Relaxed structures from a DFT study of these cases:
- a 2-atom Mn cluster on graphene
- a single Mn adatom on graphene
- a 3-atom Mn cluster on graphene
- a 4-atom Mn cluster on graphene
- a 5-atom Mn cluster on graphene
- a 6-atom Mn cluster on graphene

They can include metastable forms and reference structures, such as a clean host or a free molecule. Learned potentials proposed many of the starting structures, and made any amorphous part.

A slab (C50Mn3, net moment 4 μB), relaxed in r2SCAN+rVV10:
53
Lattice="12.2745 0 0 6.1372 10.63 0 0 0 18.5" pbc="T T F"
C 1.219 0.695 1.985
C 3.694 0.705 2.008
C 6.141 0.707 1.999
C 8.591 0.707 1.999
C 11.04 0.705 2
C 3.699 2.128 1.977
C 6.144 2.127 1.994
C 8.592 2.125 1.996
C 11.037 2.123 1.994
C 13.493 2.121 2.006
C 2.464 2.839 2.003
C 4.92 2.838 1.99
C 7.366 2.835 1.994
C 9.813 2.834 1.994
C 12.258 2.834 1.98
C 2.464 4.265 1.983
C 4.916 4.256 1.995
C 7.367 4.253 1.995
C 9.816 4.255 1.996
C 12.263 4.256 2.005
C 3.69 4.968 1.995
C 6.139 4.962 1.996
C 8.589 4.962 1.997
C 11.034 4.967 2.004
C 13.503 4.971 2.007
C 3.686 6.383 2
C 6.139 6.379 1.999
C 8.592 6.379 2.002
C 11.045 6.382 2.007
C 13.503 6.39 2.009
C 4.91 7.087 2.001
C 7.363 7.083 2.001
C 9.817 7.086 2.006
C 12.273 7.09 2.009
C 14.728 7.09 2.003
C 4.91 8.504 2.003
C 7.365 8.5 2.003
C 9.822 8.502 2.009
C 12.277 8.505 2.008
C 14.731 8.506 2.005
C 6.133 9.208 2.002
C 8.591 9.198 2.008
C 11.049 9.211 2.009
C 13.502 9.212 2.006
C 15.955 9.211 2.004
C 8.591 10.619 2.007
C 11.06 10.625 2.007
C 13.506 10.629 2.001
C 15.955 10.629 2.002
C 18.404 10.623 1.999
Mn 2.505 1.297 3.97
Mn 13.454 3.614 3.972
Mn 1.842 2.459 6.151

A slab (C50Mn3, net moment 6.2 μB), relaxed in r2SCAN+rVV10:
53
Lattice="12.2745 0 0 6.1372 10.63 0 0 0 18.5" pbc="T T F"
C 7.375 7.083 1.935
C 7.375 8.508 1.937
C 2.458 0.006 1.995
C 4.912 0.003 1.999
C 7.364 0.001 2.011
C 9.816 0.003 2.018
C 12.273 0.018 2.009
C 1.225 0.717 1.999
C 3.686 0.712 2.003
C 6.138 0.708 2.008
C 8.59 0.71 2.016
C 11.047 0.714 2.013
C 3.683 2.127 2.009
C 6.137 2.124 2.009
C 8.592 2.125 2.012
C 11.048 2.129 2.013
C 13.502 2.131 2.007
C 2.455 2.835 2.01
C 4.91 2.831 2.008
C 7.364 2.83 2.006
C 9.82 2.833 2.013
C 12.274 2.837 2.012
C 4.91 4.247 2.007
C 7.361 4.244 1.996
C 9.824 4.248 2.007
C 12.275 4.253 2.01
C 14.727 4.251 2.013
C 6.135 4.943 2.002
C 3.679 4.958 2.014
C 8.595 4.954 1.997
C 11.05 4.958 2.001
C 13.501 4.96 2.011
C 6.135 6.368 2.006
C 8.604 6.371 1.962
C 11.052 6.377 1.986
C 13.501 6.377 2.008
C 15.944 6.37 2.016
C 4.894 7.083 1.999
C 9.831 7.086 1.961
C 12.276 7.088 1.997
C 14.723 7.085 2.012
C 9.83 8.506 1.961
C 12.276 8.503 1.997
C 14.723 8.505 2.012
C 17.169 8.508 2
C 6.135 9.223 2.011
C 8.604 9.221 1.963
C 11.052 9.214 1.986
C 13.501 9.214 2.008
C 15.944 9.221 2.018
Mn 6.139 7.799 3.801
Mn 8.131 6.39 4.632
Mn 8.156 9.094 4.732

A slab (C50Mn3, net moment 11.8 μB), relaxed in r2SCAN+rVV10:
53
Lattice="12.2745 0 0 6.1372 10.63 0 0 0 18.5" pbc="T T F"
C 0 0 1.9
C 2.476 -0.001 1.993
C 4.915 0.002 2.006
C 7.36 0.002 2.008
C 1.241 0.717 1.974
C 3.699 0.715 2.01
C 6.137 0.711 2.012
C 8.575 0.715 2.011
C 11.033 0.717 1.978
C 3.69 2.131 2.015
C 6.137 2.127 2.017
C 8.584 2.131 2.015
C 11.038 2.145 1.994
C 13.512 2.145 1.994
C 2.468 2.846 2.01
C 4.914 2.837 2.018
C 7.361 2.837 2.017
C 9.806 2.846 2.009
C 12.274 2.853 1.975
C 2.459 4.255 2.007
C 4.911 4.252 2.017
C 7.364 4.251 2.016
C 9.816 4.255 2.005
C 12.274 4.271 1.996
C 3.685 4.959 2.012
C 6.137 4.956 2.016
C 8.59 4.959 2.01
C 11.046 4.966 2.001
C 13.502 4.966 2.002
C 3.682 6.373 2.007
C 6.137 6.369 2.013
C 8.593 6.373 2.004
C 11.048 6.379 2.001
C 13.5 6.379 2.003
C 4.906 7.069 2.01
C 7.368 7.069 2.007
C 9.824 7.084 1.999
C 12.274 7.087 2.001
C 14.725 7.083 2.003
C 7.377 8.486 1.992
C 9.836 8.495 1.995
C 12.274 8.502 2.002
C 14.713 8.494 1.999
C 17.173 8.486 1.996
C 6.137 9.197 1.977
C 8.607 9.204 1.973
C 11.052 9.21 2.001
C 13.497 9.21 2.003
C 15.941 9.204 1.979
C 15.936 10.629 1.997
Mn 12.275 1.49 3.858
Mn 7.429 9.884 3.857
Mn 17.119 9.882 3.854

A slab (C50Mn3, net moment 3.7 μB), relaxed in r2SCAN+rVV10:
53
Lattice="12.2745 0 0 6.1372 10.63 0 0 0 18.5" pbc="T T F"
C 7.367 0 2.004
C 9.818 -0.001 1.999
C 1.221 0.696 1.976
C 3.694 0.705 2.005
C 6.142 0.706 2.002
C 8.592 0.709 2
C 11.042 0.706 1.994
C 3.697 2.125 1.978
C 6.141 2.126 1.997
C 8.591 2.125 2
C 11.036 2.123 1.992
C 13.492 2.121 1.994
C 2.465 2.841 1.994
C 4.921 2.838 1.992
C 7.365 2.836 2
C 9.815 2.834 1.998
C 12.26 2.835 1.979
C 2.462 4.265 1.978
C 4.914 4.255 1.995
C 7.364 4.252 2.001
C 9.815 4.254 2.002
C 12.263 4.256 2.004
C 3.691 4.969 1.992
C 6.139 4.962 1.999
C 8.589 4.961 2.004
C 11.035 4.968 2.009
C 13.504 4.973 2.005
C 3.685 6.382 1.998
C 6.137 6.378 2
C 8.591 6.377 2.007
C 11.044 6.38 2.013
C 13.502 6.393 2.009
C 4.911 7.087 1.999
C 7.364 7.084 2.003
C 9.818 7.085 2.011
C 12.274 7.091 2.013
C 14.73 7.093 2.002
C 4.909 8.504 1.999
C 7.364 8.498 2.001
C 9.82 8.5 2.012
C 12.277 8.505 2.011
C 14.73 8.507 2.004
C 6.135 9.209 1.996
C 8.592 9.198 2.008
C 11.05 9.211 2.012
C 13.503 9.214 2.007
C 15.957 9.213 2
C 8.589 10.617 2.004
C 11.059 10.623 2.009
C 18.403 10.622 1.99
Mn 2.504 1.31 3.956
Mn 13.451 3.627 3.958
Mn 1.844 2.469 6.136

A slab (C50Mn3, net moment 1.1 μB), relaxed in PBEsol:
53
Lattice="12.294 0 0 6.147 10.6469 0 0 0 18.5294" pbc="T T F"
C 4.9 7.096 1.947
C 7.373 7.09 1.854
C 7.373 8.525 1.855
C 17.194 8.52 1.949
C 2.461 0.015 2
C 4.923 0.003 2.023
C 7.377 0 2.033
C 9.829 0.003 2.021
C 12.291 0.021 1.995
C 1.228 0.718 2
C 3.688 0.714 2.019
C 6.148 0.71 2.032
C 8.605 0.71 2.031
C 11.065 0.716 2.014
C 3.687 2.13 2.026
C 6.147 2.128 2.027
C 8.606 2.128 2.029
C 11.065 2.133 2.026
C 13.524 2.135 2.02
C 2.459 2.84 2.027
C 4.918 2.835 2.024
C 7.377 2.833 2.021
C 9.834 2.838 2.027
C 12.294 2.841 2.027
C 7.375 4.25 2
C 2.458 4.258 2.029
C 4.918 4.252 2.013
C 9.835 4.255 2.019
C 12.295 4.259 2.03
C 6.144 4.948 1.994
C 3.683 4.966 2.018
C 8.608 4.954 2
C 11.071 4.966 2.023
C 13.524 4.968 2.031
C 6.135 6.373 1.955
C 8.617 6.375 1.958
C 11.083 6.38 2.015
C 13.524 6.385 2.03
C 15.964 6.38 2.009
C 9.854 7.095 1.967
C 12.299 7.096 2.025
C 14.749 7.095 2.023
C 9.854 8.521 1.968
C 12.299 8.52 2.026
C 14.749 8.52 2.024
C 6.135 9.243 1.956
C 8.618 9.24 1.959
C 11.083 9.235 2.016
C 13.524 9.23 2.031
C 15.964 9.236 2.012
Mn 6.223 7.814 3.549
Mn 8.553 7.809 3.653
Mn 7.073 7.908 5.519

A slab (C50Mn3, net moment 6.8 μB), relaxed in rev-vdW-DF2:
53
Lattice="12.3195 0 0 6.1598 10.669 0 0 0 18.5679" pbc="T T F"
C 7.4 7.109 1.928
C 2.466 0.003 2.006
C 4.929 0 2.022
C 7.391 0 2.02
C 9.854 0.003 2.009
C 12.319 0.016 2.006
C 1.231 0.717 2.005
C 3.697 0.712 2.021
C 6.16 0.71 2.023
C 8.623 0.712 2.015
C 11.088 0.717 2.006
C 3.696 2.134 2.024
C 6.16 2.131 2.019
C 8.624 2.133 2.012
C 11.088 2.138 2.014
C 13.551 2.137 2.017
C 2.464 2.845 2.023
C 4.928 2.842 2.02
C 7.392 2.841 2.009
C 9.855 2.845 2.013
C 12.319 2.847 2.02
C 4.928 4.263 2.012
C 7.391 4.261 1.993
C 9.856 4.267 2.01
C 12.319 4.269 2.024
C 14.782 4.267 2.025
C 3.693 4.977 2.02
C 6.159 4.963 2.001
C 8.626 4.976 1.993
C 11.088 4.979 2.017
C 13.55 4.979 2.026
C 6.162 6.391 1.985
C 8.634 6.395 1.976
C 11.089 6.402 2.014
C 13.549 6.401 2.024
C 16.004 6.394 2.017
C 4.917 7.111 1.987
C 9.86 7.112 1.993
C 12.319 7.114 2.021
C 14.779 7.111 2.017
C 7.403 8.537 1.958
C 9.86 8.537 1.997
C 12.32 8.535 2.02
C 14.78 8.536 2.013
C 17.238 8.539 1.963
C 11.09 9.247 2.016
C 13.55 9.247 2.02
C 6.158 9.257 1.996
C 8.635 9.254 1.991
C 16.006 9.253 2.003
Mn 6.211 7.791 3.704
Mn 7.151 9.1 5.393
Mn 6.729 6.53 5.582

A slab (C50Mn3, net moment 1.1 μB), relaxed in PBEsol:
53
Lattice="12.294 0 0 6.147 10.6469 0 0 0 18.5294" pbc="T T F"
C 13.517 2.125 1.849
C 2.465 2.843 1.848
C 7.376 -0.001 2.031
C 1.223 0.693 1.956
C 3.7 0.696 1.956
C 6.152 0.707 2.022
C 8.604 0.709 2.027
C 11.056 0.705 1.999
C 3.706 2.127 1.956
C 6.151 2.133 2.016
C 8.604 2.127 2.026
C 11.048 2.122 1.996
C 4.935 2.847 1.996
C 7.378 2.841 2.026
C 9.831 2.836 2.016
C 12.276 2.842 1.956
C 4.926 4.264 1.999
C 7.378 4.26 2.027
C 9.83 4.262 2.023
C 12.282 4.273 1.957
C 14.759 4.276 1.957
C 3.702 4.98 1.996
C 6.153 4.972 2.02
C 8.606 4.97 2.032
C 11.048 4.981 2.015
C 13.516 4.985 1.956
C 3.693 6.39 2.016
C 6.148 6.389 2.027
C 8.606 6.388 2.033
C 11.06 6.391 2.027
C 13.521 6.408 2.014
C 4.92 7.099 2.026
C 7.377 7.097 2.031
C 9.833 7.097 2.033
C 12.294 7.103 2.026
C 14.752 7.104 2.022
C 7.377 8.511 2.022
C 9.835 8.513 2.027
C 12.296 8.519 2.033
C 14.752 8.518 2.031
C 17.209 8.517 2.026
C 6.142 9.225 2.016
C 8.608 9.208 2.015
C 11.069 9.225 2.027
C 13.524 9.227 2.033
C 15.981 9.226 2.027
C 8.613 10.63 1.957
C 11.081 10.635 2.014
C 15.976 10.644 2.02
C 18.427 10.636 1.996
Mn 2.427 1.477 3.594
Mn 13.557 3.491 3.59
Mn 1.834 2.491 5.526

A slab (C50Mn3, net moment 3.7 μB), relaxed in rev-vdW-DF2:
53
Lattice="12.3195 0 0 6.1598 10.669 0 0 0 18.5679" pbc="T T F"
C 7.394 0 2.017
C 1.226 0.696 1.978
C 3.709 0.704 2.001
C 6.165 0.71 2.01
C 8.624 0.711 2.017
C 11.083 0.708 2.008
C 3.713 2.131 1.978
C 6.165 2.135 2.009
C 8.623 2.133 2.015
C 11.076 2.13 2.003
C 13.543 2.128 1.977
C 2.473 2.85 1.977
C 4.94 2.849 2.002
C 7.394 2.847 2.015
C 9.851 2.845 2.009
C 12.303 2.847 1.978
C 4.932 4.271 2.007
C 7.392 4.268 2.016
C 9.851 4.27 2.01
C 12.307 4.274 2.001
C 14.788 4.282 1.977
C 3.703 4.987 2.002
C 6.161 4.98 2.015
C 8.622 4.98 2.016
C 11.075 4.987 2.011
C 13.551 4.994 2.003
C 3.698 6.405 2.009
C 6.159 6.401 2.016
C 8.622 6.401 2.017
C 11.085 6.404 2.014
C 13.55 6.417 2.011
C 4.928 7.113 2.015
C 7.391 7.11 2.016
C 9.854 7.111 2.017
C 12.319 7.117 2.015
C 14.784 7.118 2.01
C 4.927 8.534 2.015
C 7.392 8.529 2.009
C 9.856 8.531 2.014
C 12.321 8.537 2.017
C 14.784 8.538 2.017
C 6.158 9.242 2.009
C 8.625 9.232 2.01
C 11.091 9.244 2.014
C 13.553 9.248 2.018
C 16.016 9.246 2.017
C 8.624 10.655 2
C 11.101 10.661 2.011
C 16.013 10.667 2.016
C 18.471 10.66 2.002
Mn 2.471 1.402 3.861
Mn 13.541 3.573 3.863
Mn 1.847 2.485 5.915

A slab (C50Mn4, net moment 19 μB), relaxed in r2SCAN+rVV10:
54
Lattice="12.2745 0 0 6.1372 10.63 0 0 0 18.5" pbc="T T F"
C 9.815 4.249 1.946
C 12.268 4.247 1.92
C 11.037 4.955 1.905
C 13.51 4.964 1.92
C 11.039 6.375 1.919
C 13.513 6.384 1.905
C 12.281 7.092 1.919
C 14.735 7.09 1.946
C 7.368 0.005 2.011
C 9.82 0 2.005
C 6.138 0.711 2.043
C 8.592 0.709 2.005
C 11.044 0.704 2.011
C 1.224 2.12 2.049
C 6.141 2.128 2.037
C 8.591 2.126 1.998
C 11.041 2.119 1.977
C 2.462 2.835 2.049
C 4.913 2.834 2.043
C 7.364 2.834 2.011
C 9.815 2.829 1.97
C 12.267 2.825 1.957
C 2.467 4.254 1.957
C 4.915 4.253 2.011
C 7.364 4.252 1.998
C 3.692 4.963 1.977
C 6.137 4.96 2.005
C 8.585 4.959 1.97
C 3.69 6.379 1.97
C 6.137 6.378 2.005
C 8.582 6.376 1.976
C 4.91 7.087 1.998
C 7.359 7.086 2.011
C 9.807 7.085 1.957
C 4.911 8.505 2.011
C 7.362 8.505 2.043
C 9.812 8.504 2.048
C 12.282 8.514 1.957
C 14.734 8.51 1.97
C 6.133 9.211 2.037
C 11.051 9.219 2.048
C 13.509 9.22 1.976
C 15.958 9.213 1.998
C 6.136 10.627 2.043
C 4.913 0.009 2.075
C 1.224 0.699 2.075
C 3.684 0.71 2.095
C 3.692 2.124 2.075
C 8.582 9.214 2.075
C 8.59 10.629 2.095
Mn 13.417 3.689 4.026
Mn 11.129 7.652 4.025
Mn 11.057 4.969 4.644
Mn 13.489 6.373 4.645

A slab (C50Mn4, net moment 19 μB), relaxed in r2SCAN+rVV10:
54
Lattice="12.2745 0 0 6.1372 10.63 0 0 0 18.5" pbc="T T F"
C 7.379 0.003 1.943
C 3.671 0.703 1.884
C 6.146 0.712 1.9
C 3.674 2.123 1.91
C 6.148 2.132 1.887
C 4.916 2.839 1.914
C 7.37 2.837 1.931
C 11.038 9.204 1.945
C 8.587 10.628 1.929
C 11.039 10.626 1.898
C 9.826 -0.001 2.01
C 1.219 0.708 1.961
C 8.603 0.711 1.967
C 11.047 0.708 2.001
C 8.6 2.127 1.956
C 11.047 2.126 2.002
C 13.492 2.124 1.977
C 2.442 2.833 1.961
C 9.82 2.835 1.991
C 12.269 2.834 2.016
C 4.917 4.261 1.963
C 7.37 4.257 1.963
C 9.821 4.253 2.007
C 6.144 4.966 1.978
C 8.593 4.961 1.994
C 11.043 4.959 2.044
C 6.141 6.381 2.016
C 8.593 6.378 2.003
C 7.364 7.086 2.003
C 9.816 7.083 2.011
C 4.915 8.505 2.044
C 7.364 8.503 1.991
C 9.812 8.498 1.967
C 6.137 9.211 2.007
C 8.587 9.207 1.955
C 6.137 10.629 1.992
C 12.271 4.253 2.055
C 14.722 4.252 2.066
C 3.686 4.965 2.065
C 13.492 4.963 2.096
C 3.686 6.386 2.095
C 11.046 6.376 2.052
C 13.499 6.378 2.119
C 4.911 7.088 2.055
C 12.27 7.078 2.093
C 14.732 7.088 2.119
C 12.269 8.5 2.061
C 14.741 8.502 2.092
C 13.51 9.215 2.059
C 15.961 9.211 2.051
Mn 3.79 3.349 4.031
Mn 12.231 10.002 3.962
Mn 3.713 0.643 4.623
Mn 6.129 2.03 4.619

A slab (C50Mn4, net moment 19 μB), relaxed in r2SCAN+rVV10:
54
Lattice="12.2745 0 0 6.1372 10.63 0 0 0 18.5" pbc="T T F"
C 8.6 2.126 1.929
C 7.362 2.837 1.931
C 9.825 2.833 1.933
C 7.361 4.257 1.933
C 9.827 4.251 1.946
C 8.59 4.961 1.944
C 0.002 0.002 2.008
C 2.454 0.002 2.031
C 1.224 0.71 2.015
C 3.677 0.708 2.027
C 6.13 0.703 2.013
C 8.597 0.704 1.975
C 11.047 0.707 1.986
C 1.229 2.127 2.007
C 3.682 2.128 2.007
C 6.134 2.129 1.968
C 11.052 2.126 1.966
C 2.453 2.835 2.008
C 4.902 2.837 1.983
C 12.275 2.834 1.988
C 2.457 4.253 2.006
C 4.908 4.253 1.978
C 12.279 4.253 1.994
C 3.68 4.96 1.998
C 6.133 4.963 1.963
C 11.051 4.96 1.984
C 13.502 4.96 2.01
C 3.685 6.378 2.006
C 6.136 6.383 1.986
C 8.592 6.385 2.004
C 11.053 6.38 2.017
C 13.505 6.377 2.022
C 4.907 7.087 2.002
C 7.357 7.094 2.004
C 9.823 7.091 2.03
C 12.276 7.084 2.033
C 14.73 7.083 2.021
C 4.912 8.505 2.011
C 7.364 8.509 2.023
C 9.82 8.508 2.046
C 12.275 8.502 2.045
C 14.733 8.5 2.024
C 6.134 9.214 2.015
C 8.589 9.214 2.037
C 11.045 9.211 2.049
C 13.501 9.201 2.036
C 15.957 9.209 2.011
C 11.04 10.627 2.038
C 13.503 10.621 2.017
C 15.966 10.625 1.992
Mn 7.359 1.394 4.091
Mn 8.771 5.376 4.351
Mn 6.777 3.783 5.144
Mn 9.32 2.835 5.158

A slab (C50Mn4, net moment 19 μB), relaxed in r2SCAN+rVV10:
54
Lattice="12.2745 0 0 6.1372 10.63 0 0 0 18.5" pbc="T T F"
C 7.373 4.252 1.926
C 6.135 4.963 1.931
C 8.598 4.958 1.929
C 6.132 6.383 1.931
C 8.599 6.377 1.943
C 7.362 7.086 1.94
C 2.455 0.003 2.048
C 9.822 0.001 2.009
C 12.274 0.004 2.021
C 1.224 0.71 2.037
C 6.137 0.699 2.041
C 8.592 0.705 2.01
C 11.044 0.71 2.013
C 3.676 2.123 2.042
C 6.139 2.118 2.021
C 8.601 2.121 1.989
C 11.05 2.128 2.005
C 13.502 2.128 2.031
C 2.45 2.833 2.029
C 4.902 2.831 2.017
C 7.371 2.831 1.974
C 9.821 2.832 1.983
C 12.273 2.835 2.014
C 4.905 4.256 1.97
C 9.824 4.252 1.963
C 12.276 4.253 2.006
C 14.728 4.253 2.009
C 3.673 4.964 1.985
C 11.048 4.96 1.987
C 13.5 4.961 2.009
C 11.051 6.378 1.994
C 13.503 6.379 2.007
C 15.954 6.38 1.979
C 4.905 7.09 1.963
C 9.823 7.086 1.983
C 12.274 7.086 2.011
C 14.726 7.087 1.999
C 7.364 8.51 2.001
C 9.825 8.506 2.018
C 12.277 8.503 2.024
C 14.731 8.505 2.007
C 17.183 8.509 1.984
C 6.13 9.219 2.002
C 8.595 9.216 2.031
C 11.048 9.211 2.036
C 13.502 9.21 2.023
C 15.954 9.213 2.002
C 11.049 10.628 2.049
C 13.505 10.626 2.026
C 3.68 0.706 2.052
Mn 6.111 3.518 4.093
Mn 7.702 7.492 4.348
Mn 8.149 4.901 5.1
Mn 5.638 5.966 5.095

A slab (C50Mn4, net moment 19 μB), relaxed in r2SCAN+rVV10:
54
Lattice="12.2745 0 0 6.1372 10.63 0 0 0 18.5" pbc="T T F"
C 12.273 7.095 1.944
C 0 0 2.017
C 2.457 0 2.013
C 4.91 0.002 2.004
C 7.365 0.002 2.004
C 9.819 0 2.012
C 1.228 0.706 2.016
C 3.681 0.708 2.012
C 6.136 0.709 2.007
C 8.591 0.708 2.011
C 11.046 0.706 2.014
C 1.229 2.122 2.009
C 3.685 2.126 2.013
C 6.138 2.127 2.014
C 8.592 2.126 2.012
C 11.045 2.123 2.008
C 2.457 2.83 2.007
C 4.91 2.836 2.014
C 7.363 2.834 2.013
C 9.816 2.832 2.006
C 12.273 2.823 2.003
C 2.465 4.246 1.998
C 9.814 4.249 1.993
C 12.273 4.244 1.984
C 4.912 4.253 2.012
C 7.364 4.252 2.011
C 3.685 4.96 2.002
C 6.138 4.962 2.013
C 8.589 4.96 2
C 11.038 4.959 1.968
C 13.509 4.958 1.979
C 3.687 6.379 1.999
C 6.138 6.379 2.014
C 8.591 6.379 1.998
C 11.043 6.383 1.951
C 13.508 6.385 1.957
C 4.909 7.087 2.011
C 7.364 7.086 2.011
C 9.815 7.09 1.979
C 14.735 7.09 1.983
C 4.911 8.506 2.013
C 7.365 8.504 2.014
C 9.819 8.507 1.992
C 12.275 8.511 1.967
C 14.731 8.507 1.992
C 6.137 9.213 2.017
C 8.59 9.213 2.009
C 11.045 9.215 1.986
C 13.502 9.215 1.986
C 15.957 9.213 2.008
Mn 12.454 5.418 4.07
Mn 10.619 6.822 5.544
Mn 13.298 7.45 5.692
Mn 12.38 5.085 6.733

A slab (C50Mn4, net moment 19 μB), relaxed in r2SCAN+rVV10:
54
Lattice="12.2745 0 0 6.1372 10.63 0 0 0 18.5" pbc="T T F"
C 12.273 7.095 1.947
C 2.456 0 2.013
C 4.91 0.001 2.004
C 7.365 0 2.004
C 9.819 0 2.012
C 12.274 0.001 2.016
C 1.227 0.707 2.014
C 3.681 0.707 2.011
C 6.136 0.707 2.008
C 8.591 0.707 2.011
C 11.045 0.708 2.013
C 1.229 2.123 2.007
C 3.685 2.125 2.012
C 6.139 2.125 2.013
C 8.592 2.125 2.011
C 11.045 2.124 2.006
C 2.458 2.831 2.006
C 4.911 2.833 2.013
C 7.363 2.834 2.012
C 9.815 2.834 2.004
C 12.273 2.823 2.001
C 2.466 4.247 1.997
C 12.273 4.245 1.983
C 4.913 4.251 2.011
C 7.364 4.251 2.011
C 9.814 4.251 1.993
C 3.687 4.96 2.002
C 6.138 4.961 2.013
C 8.588 4.961 2
C 11.038 4.96 1.969
C 13.51 4.959 1.979
C 3.687 6.379 1.999
C 6.138 6.378 2.014
C 8.591 6.379 1.998
C 11.042 6.384 1.954
C 13.507 6.386 1.959
C 4.911 7.087 2.011
C 7.363 7.087 2.011
C 9.815 7.09 1.981
C 14.735 7.09 1.984
C 4.911 8.505 2.013
C 7.364 8.505 2.014
C 9.818 8.508 1.993
C 12.275 8.51 1.97
C 14.732 8.505 1.993
C 6.136 9.213 2.017
C 8.589 9.213 2.009
C 11.045 9.214 1.989
C 13.503 9.213 1.988
C 15.957 9.214 2.008
Mn 12.474 5.343 4.087
Mn 10.642 6.7 5.598
Mn 13.323 7.296 5.789
Mn 12.376 4.904 6.739

A slab (C50Mn4, net moment 19 μB), relaxed in r2SCAN+rVV10:
54
Lattice="12.2745 0 0 6.1372 10.63 0 0 0 18.5" pbc="T T F"
C 7.365 2.844 1.95
C 0.002 0 2.011
C 1.227 0.708 2.013
C 3.678 0.708 2.002
C 6.127 0.706 1.974
C 8.599 0.707 1.969
C 11.05 0.709 2
C 1.229 2.125 2.014
C 3.681 2.127 2
C 6.134 2.133 1.959
C 8.599 2.132 1.954
C 11.051 2.128 1.998
C 2.454 2.835 2.011
C 4.903 2.839 1.986
C 9.824 2.838 1.979
C 12.276 2.834 2.011
C 2.456 4.253 2.014
C 4.909 4.255 1.995
C 7.365 4.26 1.972
C 9.823 4.255 1.99
C 12.276 4.252 2.013
C 3.681 4.962 2.01
C 6.135 4.963 1.99
C 8.594 4.963 1.987
C 11.048 4.962 2.007
C 13.501 4.959 2.016
C 3.683 6.379 2.013
C 6.138 6.38 2.006
C 8.593 6.379 2.004
C 11.047 6.379 2.012
C 13.503 6.376 2.015
C 4.908 7.086 2.012
C 7.364 7.086 2.009
C 9.819 7.086 2.011
C 12.274 7.084 2.013
C 14.729 7.085 2.013
C 4.91 8.504 2.011
C 7.364 8.504 2.014
C 9.819 8.504 2.013
C 12.274 8.5 2.006
C 14.732 8.501 2.005
C 6.136 9.212 2.013
C 8.59 9.211 2.014
C 11.044 9.208 2.006
C 13.502 9.202 1.999
C 15.958 9.211 2.003
C 8.591 10.629 2.012
C 11.039 10.625 1.996
C 13.503 10.622 1.98
C 15.965 10.629 1.992
Mn 7.261 1.208 4.058
Mn 9.172 2.38 5.634
Mn 6.583 3.322 5.656
Mn 7.161 0.863 6.722

A slab (C50Mn4), relaxed in r2SCAN+rVV10:
54
Lattice="12.2745 0 0 6.1372 10.63 0 0 0 18.5" pbc="T T F"
C 12.271 4.249 1.875
C 11.04 4.957 1.883
C 13.508 4.963 1.879
C 11.041 6.375 1.879
C 13.509 6.382 1.883
C 12.277 7.09 1.875
C 7.367 0.001 2.015
C 9.818 0.001 2.011
C 6.138 0.711 2.046
C 8.594 0.708 2.011
C 11.045 0.707 2.015
C 1.226 2.119 2.039
C 6.139 2.127 2.045
C 8.591 2.126 2.005
C 11.04 2.118 1.98
C 2.461 2.832 2.04
C 4.914 2.834 2.05
C 7.365 2.835 2.02
C 9.814 2.829 1.976
C 12.269 2.828 1.959
C 7.362 4.25 2.013
C 9.813 4.249 1.957
C 2.465 4.255 1.959
C 4.914 4.253 2.022
C 3.692 4.964 1.986
C 6.137 4.961 2.021
C 8.586 4.959 1.984
C 3.688 6.379 1.984
C 6.138 6.378 2.021
C 8.583 6.375 1.986
C 4.912 7.089 2.013
C 7.361 7.086 2.022
C 9.809 7.084 1.958
C 14.736 7.09 1.957
C 4.91 8.504 2.02
C 7.361 8.505 2.049
C 9.813 8.507 2.039
C 12.28 8.511 1.959
C 14.734 8.51 1.976
C 6.136 9.212 2.045
C 11.049 9.219 2.039
C 13.509 9.22 1.98
C 15.958 9.213 2.005
C 6.136 10.628 2.046
C 2.453 -0.001 2.093
C 4.912 0.008 2.072
C 1.225 0.701 2.072
C 3.684 0.71 2.093
C 3.69 2.123 2.075
C 8.585 9.216 2.075
Mn 13.427 3.68 4.032
Mn 11.121 7.66 4.031
Mn 11.128 4.971 4.585
Mn 13.419 6.369 4.587

A slab (C50Mn4), relaxed in r2SCAN+rVV10:
54
Lattice="12.2745 0 0 6.1372 10.63 0 0 0 18.5" pbc="T T F"
C 3.675 0.704 1.883
C 6.144 0.711 1.88
C 3.677 2.123 1.881
C 6.145 2.13 1.883
C 4.913 2.838 1.877
C 11.044 10.627 1.877
C 7.375 0.002 1.957
C 9.823 0 2.022
C 1.221 0.707 1.985
C 8.602 0.712 1.985
C 11.046 0.709 2.021
C 8.598 2.128 1.984
C 11.047 2.126 2.021
C 13.493 2.123 1.985
C 2.445 2.832 1.957
C 7.371 2.838 1.956
C 9.822 2.837 2.013
C 12.271 2.834 2.021
C 4.916 4.259 1.959
C 7.37 4.258 1.977
C 9.82 4.252 2.02
C 12.271 4.253 2.048
C 14.723 4.254 2.036
C 3.684 4.967 2.038
C 6.145 4.968 1.981
C 8.594 4.961 2.007
C 11.046 4.96 2.045
C 6.14 6.38 2.016
C 8.591 6.378 2.013
C 11.045 6.376 2.045
C 4.911 7.089 2.047
C 7.367 7.086 2.014
C 9.817 7.085 2.016
C 4.912 8.505 2.046
C 7.363 8.504 2.008
C 9.812 8.497 1.98
C 12.273 8.497 2.037
C 6.137 9.213 2.022
C 8.587 9.207 1.978
C 11.041 9.205 1.959
C 13.508 9.21 2.037
C 15.961 9.211 2.049
C 8.585 10.627 1.959
C 18.409 10.628 2.014
C 13.494 4.964 2.071
C 13.5 6.377 2.088
C 15.96 6.386 2.071
C 12.271 7.078 2.07
C 14.731 7.087 2.089
C 14.737 8.501 2.072
Mn 3.75 3.412 4.035
Mn 12.204 10.051 4.037
Mn 3.758 0.721 4.546
Mn 6.044 2.105 4.575
